Relaxed structures: I4/mmm Ca4Sb2O(001) on Pm-3m Ca3BiN(100)

2 cells of Ca4Sb2O(001) on 2 of Ca3BiN(100), with [010] along [001]; the film is strained by +4.2% and +4.2% in the plane and −2.1% along its normal. The learned potential PET-MAD placed the film on the substrate, for up to three pairs of terminations. DFT then relaxed up to 6 Å on each side of the interface, with the rest of the substrate held and the rest of the film rigid, and the same atoms of each slab alone.

The interface (10 Bi, 54 Ca, 10 N, 6 O and 12 Sb atoms), relaxed in r2SCAN+rVV10:
92
Lattice="0 4.8769 0 -9.7538 0 0 0 0 60.48" pbc="T T F"
Ca -2.958 4.874 6.503
N -2.409 2.435 6.57
Ca -0.311 2.439 6.576
Bi -9.688 4.876 8.746
Ca -2.73 2.436 8.867
Ca -7.141 2.438 9.011
Bi -4.941 4.874 9.057
Ca -2.431 0 11.313
N -7.326 2.437 11.313
Ca -0.027 2.438 11.256
Ca -7.326 0.001 11.352
Ca -4.856 2.437 11.422
N -2.426 2.437 11.371
Bi -4.877 0 13.77
Bi 0 0 13.77
Ca -7.315 2.438 13.77
Ca -2.438 2.438 13.77
Ca -7.315 0 16.208
Ca -2.438 0 16.208
N -7.315 2.438 16.208
Ca -4.877 2.438 16.208
N -2.438 2.438 16.208
Ca 0 2.438 16.208
Bi -4.877 0 18.647
Bi 0 0 18.647
Ca -7.315 2.438 18.647
Ca -2.438 2.438 18.647
Ca -7.315 0 21.085
Ca -2.438 0 21.085
N -7.315 2.438 21.085
Ca -4.877 2.438 21.085
N -2.438 2.438 21.085
Ca 0 2.438 21.085
Bi -4.877 0 23.524
Bi 0 0 23.524
Ca -7.315 2.438 23.524
Ca -2.438 2.438 23.524
Ca -2.457 0.001 25.932
Ca -9.741 2.439 25.886
Ca -7.317 0.001 25.986
N -7.318 2.439 25.966
Ca -4.91 2.439 26.036
N -2.449 2.439 25.973
Bi -0.07 0.001 28.251
Ca -2.289 2.439 28.26
Ca -7.547 2.44 28.416
Bi -4.842 0.002 28.48
Ca -7.819 0.003 30.738
Ca -5.095 2.441 30.756
N -7.26 2.442 30.871
Ca -7.501 2.442 33.074
Sb -4.723 0.005 33.342
Ca -2.18 2.444 33.298
Sb -9.7 0.005 33.524
Ca -4.822 2.444 35.623
O -2.333 2.444 35.647
Ca -7.205 0.005 35.69
Ca -2.361 0.005 35.714
Ca -9.623 2.444 35.776
O -7.221 2.443 35.795
Sb -9.657 0.005 37.883
Sb -4.78 0.005 37.883
Ca -7.219 2.444 38.284
Ca -2.342 2.444 38.284
Ca -9.657 0.005 41.05
Ca -4.78 0.005 41.05
Sb -7.218 2.443 41.45
Sb -2.341 2.443 41.45
O -9.657 0.005 43.643
Ca -7.219 0.003 43.645
O -4.78 0.005 43.643
Ca -2.342 0.003 43.645
Ca -9.656 2.444 43.642
Ca -4.779 2.444 43.642
Sb -7.218 2.443 45.837
Sb -2.341 2.443 45.837
Ca -9.658 0.005 46.238
Ca -4.781 0.005 46.238
Ca -7.219 2.444 49.005
Ca -2.342 2.444 49.005
Sb -9.657 0.004 49.404
Sb -4.78 0.004 49.404
Ca -7.219 0.006 51.594
Ca -2.342 0.006 51.594
Ca -9.658 2.441 51.596
O -7.22 2.441 51.64
Ca -4.782 2.441 51.596
O -2.344 2.441 51.64
Sb -9.661 0.004 53.809
Sb -4.784 0.004 53.809
Ca -7.218 2.444 54.031
Ca -2.341 2.444 54.031

The strained slab of I4/mmm Ca4Sb2O(001) alone (24 Ca, 6 O and 12 Sb atoms), relaxed in r2SCAN+rVV10:
42
Lattice="0 4.8769 0 -9.7538 0 0 0 0 34.56" pbc="T T F"
Ca -7.246 2.445 6.885
Ca -2.368 2.448 6.884
Sb -9.692 0.008 7.109
Sb -4.814 0.009 7.11
Ca -7.247 0.007 9.328
Ca -2.37 0.006 9.327
Ca -9.69 2.444 9.324
O -7.248 2.444 9.271
Ca -4.811 2.444 9.327
O -2.371 2.445 9.273
Sb -9.685 0.007 11.527
Sb -4.808 0.007 11.527
Ca -7.247 2.446 11.928
Ca -2.37 2.446 11.928
Ca -9.685 0.007 14.695
Ca -4.808 0.007 14.695
Sb -7.246 2.445 15.094
Sb -2.369 2.445 15.094
O -9.685 0.007 17.288
Ca -7.247 0.005 17.289
O -4.808 0.007 17.288
Ca -2.37 0.005 17.289
Ca -9.684 2.446 17.287
Ca -4.807 2.446 17.287
Sb -7.246 2.446 19.482
Sb -2.369 2.446 19.482
Ca -9.686 0.008 19.883
Ca -4.809 0.008 19.883
Ca -7.247 2.446 22.649
Ca -2.37 2.446 22.649
Sb -9.685 0.006 23.049
Sb -4.808 0.006 23.049
Ca -7.247 0.008 25.239
Ca -2.37 0.008 25.239
Ca -9.686 2.443 25.24
Ca -4.809 2.443 25.24
O -7.248 2.443 25.284
O -2.372 2.443 25.284
Sb -9.689 0.007 27.453
Sb -4.812 0.007 27.453
Ca -7.246 2.446 27.676
Ca -2.369 2.446 27.676

The interface (10 Bi, 54 Ca, 10 N, 6 O and 12 Sb atoms), relaxed in r2SCAN+rVV10:
92
Lattice="0 4.8769 0 -9.7538 0 0 0 0 61.44" pbc="T T F"
Ca -2.229 2.439 6.703
Bi -0.25 4.872 6.671
Ca -7.418 0 8.802
Ca -9.584 2.435 8.842
N -2.609 2.434 8.976
Ca -2.311 4.875 9.137
N -7.249 2.434 9.176
Ca -4.941 2.437 9.32
Ca -7.392 2.436 11.498
Ca -2.379 2.436 11.504
Bi -4.867 4.875 11.51
Bi -0.002 4.875 11.543
Ca -7.315 0 13.94
Ca -2.438 0 13.94
N -7.315 2.438 13.94
Ca -4.877 2.438 13.94
N -2.438 2.438 13.94
Ca 0 2.438 13.94
Bi -4.877 0 16.378
Bi 0 0 16.378
Ca -7.315 2.438 16.378
Ca -2.438 2.438 16.378
Ca -7.315 0 18.816
Ca -2.438 0 18.816
N -7.315 2.438 18.816
Ca -4.877 2.438 18.816
N -2.438 2.438 18.816
Ca 0 2.438 18.816
Bi -4.877 0 21.255
Bi 0 0 21.255
Ca -7.315 2.438 21.255
Ca -2.438 2.438 21.255
Ca -7.315 0 23.693
Ca -2.438 0 23.693
N -7.315 2.438 23.693
Ca -4.877 2.438 23.693
N -2.438 2.438 23.693
Ca 0 2.438 23.693
Bi -4.886 0 26.11
Ca -7.266 2.438 26.126
Ca -2.502 2.438 26.114
Bi -9.741 4.876 26.148
N -2.366 2.438 28.413
Ca -0.056 2.438 28.362
Ca -7.199 4.876 28.501
Ca -2.53 0 28.719
N -7.478 2.437 28.691
Ca -4.706 2.438 28.749
Bi -5.016 4.876 30.815
Ca -7.054 2.437 31.045
Ca -5.192 4.867 33.886
Ca -0.617 4.866 34.038
Sb -7.898 2.428 34.168
Sb -2.877 2.428 34.285
Ca -5.363 2.428 36.423
Ca -7.797 4.866 36.404
O -5.373 4.866 36.435
O -0.491 4.866 36.441
Ca -0.498 2.428 36.478
Ca -2.941 4.866 36.496
Sb -7.809 2.428 38.64
Sb -2.933 2.428 38.64
Ca -5.372 4.866 39.041
Ca -0.495 4.866 39.041
Ca -7.81 2.428 41.808
Ca -2.933 2.428 41.808
Sb -5.371 4.865 42.208
Sb -0.494 4.865 42.208
O -7.81 2.427 44.401
Ca -5.372 2.426 44.403
O -2.933 2.427 44.401
Ca -0.495 2.426 44.403
Ca -7.809 4.866 44.4
Ca -2.932 4.866 44.4
Sb -5.371 4.866 46.595
Sb -0.494 4.866 46.595
Ca -7.81 2.428 46.996
Ca -2.933 2.428 46.996
Ca -5.371 4.866 49.762
Ca -0.494 4.866 49.762
Sb -7.809 2.427 50.162
Sb -2.933 2.427 50.162
Ca -5.371 2.429 52.352
Ca -0.494 2.429 52.352
Ca -7.811 4.863 52.353
O -5.373 4.863 52.397
Ca -2.934 4.863 52.353
O -0.496 4.863 52.397
Sb -7.813 2.427 54.567
Sb -2.936 2.427 54.567
Ca -5.371 4.867 54.789
Ca -0.494 4.867 54.789
